Relaxed crystal structures

Cu2WSe4 (I-42m), relaxed in PBE:
{"group": "I-42m", "cell": {"a": 5.604, "c": 12.137}, "sites": [["W", "2a", 0, 0, 0], ["Cu", "4c", 0, 0.5, 0], ["Se", "8i", 0.2411, 0.2411, 0.117]]}

RbCuHfSe3 (Cmcm), relaxed in PBE:
{"group": "Cmcm", "cell": {"a": 3.906, "b": 15.591, "c": 10.213}, "sites": [["Rb", "4c", 0, 0.2521, 0.25], ["Hf", "4a", 0, 0, 0], ["Cu", "4c", 0, 0.5321, 0.25], ["Se", "4c", 0, 0.9369, 0.25], ["Se", "8f", 0, 0.3837, 0.5506]]}

Rb2HfSe3 (Cmcm), no spin, relaxed in PBE:
{"group": "Cmcm", "cell": {"a": 12.991, "b": 9.186, "c": 7.158}, "sites": [["Rb", "8g", 0.1582, 0.6633, 0.25], ["Hf", "4c", 0, 0.0839, 0.25], ["Se", "8e", 0.139, 0, 0], ["Se", "4c", 0, 0.3529, 0.25]]}

K2CuVSe4 (Fddd), relaxed in PBE:
{"group": "Fddd", "origin": 2, "cell": {"a": 5.594, "b": 13.602, "c": 24.236}, "sites": [["K", "16g", 0.125, 0.125, 0.4442], ["V", "8a", 0.125, 0.125, 0.125], ["Cu", "8b", 0.125, 0.125, 0.625], ["Se", "32h", 0.8903, 0.2241, 0.1807]]}

K2CuVSe4 (Fddd), no spin, relaxed in PBE:
{"group": "Fddd", "origin": 2, "cell": {"a": 5.644, "b": 13.594, "c": 23.931}, "sites": [["K", "16g", 0.125, 0.125, 0.4448], ["Cu", "8a", 0.125, 0.125, 0.125], ["V", "8b", 0.125, 0.125, 0.625], ["Se", "32h", 0.858, 0.2243, 0.181]]}

K2CuSb (Cmcm), relaxed in PBE:
{"group": "Cmcm", "cell": {"a": 10.654, "b": 7.942, "c": 6.316}, "sites": [["K", "8g", 0.1685, 0.6578, 0.25], ["Cu", "4a", 0, 0, 0], ["Sb", "4c", 0, 0.2485, 0.25]]}

K2CuVS4 (Fddd), relaxed in PBE:
{"group": "Fddd", "origin": 2, "cell": {"a": 5.427, "b": 13.159, "c": 23.08}, "sites": [["K", "16g", 0.125, 0.125, 0.4466], ["Cu", "8a", 0.125, 0.125, 0.125], ["V", "8b", 0.125, 0.125, 0.625], ["S", "32h", 0.8555, 0.2216, 0.1792]]}

Rb2Cu2TiSe4 (P42/mcm), relaxed in PBE:
{"group": "P4_2/mcm", "cell": {"a": 5.855, "c": 13.98}, "sites": [["Rb", "4j", 0.2557, 0.2557, 0.5], ["Ti", "2b", 0, 0, 0.25], ["Cu", "4e", 0, 0.5, 0.25], ["Se", "8o", 0.2409, 0.2409, 0.1521]]}

K2Cu2TiSe4 (P42/mcm), relaxed in PBE:
{"group": "P4_2/mcm", "cell": {"a": 5.793, "c": 13.563}, "sites": [["K", "4j", 0.2526, 0.2526, 0.5], ["Ti", "2b", 0, 0, 0.25], ["Cu", "4e", 0, 0.5, 0.25], ["Se", "8o", 0.2421, 0.2421, 0.1479]]}
